Relaxed crystal structures

CeHf7O16 (P-1), relaxed in r2SCAN:
{"group": "P-1", "cell": {"a": 8.584, "b": 8.612, "c": 9.554, "alpha": 110.58, "beta": 107.66, "gamma": 105.43}, "sites": [["Ce", "2i", 0.1283, 0.1184, 0.2786], ["Hf", "2i", 0.1264, 0.6138, 0.7828], ["Hf", "2i", 0.1665, 0.9082, 0.5343], ["Hf", "2i", 0.1692, 0.4147, 0.0368], ["Hf", "2i", 0.3324, 0.5979, 0.4696], ["Hf", "2i", 0.3392, 0.0962, 0.9654], ["Hf", "2i", 0.3753, 0.3843, 0.7178], ["Hf", "2i", 0.3787, 0.8784, 0.215], ["O", "2i", 0.086, 0.6326, 0.3987], ["O", "2i", 0.0994, 0.1407, 0.9066], ["O", "2i", 0.1112, 0.6467, 0.0144], ["O", "2i", 0.1116, 0.1478, 0.5237], ["O", "2i", 0.1328, 0.3654, 0.2395], ["O", "2i", 0.1457, 0.8486, 0.7405], ["O", "2i", 0.2375, 0.4476, 0.8582], ["O", "2i", 0.2383, 0.9346, 0.356], ["O", "2i", 0.2625, 0.5519, 0.6414], ["O", "2i", 0.275, 0.0464, 0.137], ["O", "2i", 0.3675, 0.1541, 0.7632], ["O", "2i", 0.3691, 0.6546, 0.2631], ["O", "2i", 0.3919, 0.8456, 0.9838], ["O", "2i", 0.3981, 0.3623, 0.4954], ["O", "2i", 0.4131, 0.8728, 0.6079], ["O", "2i", 0.4131, 0.3733, 0.1085]]}

Sn2Te3 (Pnma), relaxed in r2SCAN:
{"group": "Pnma", "cell": {"a": 10.182, "b": 4.274, "c": 15.743}, "sites": [["Sn", "4c", 0.1604, 0.25, 0.0496], ["Sn", "4c", 0.4728, 0.75, 0.1554], ["Te", "4c", 0.9818, 0.75, 0.1135], ["Te", "4c", 0.3397, 0.75, 0.9856], ["Te", "4c", 0.2903, 0.25, 0.2138]]}
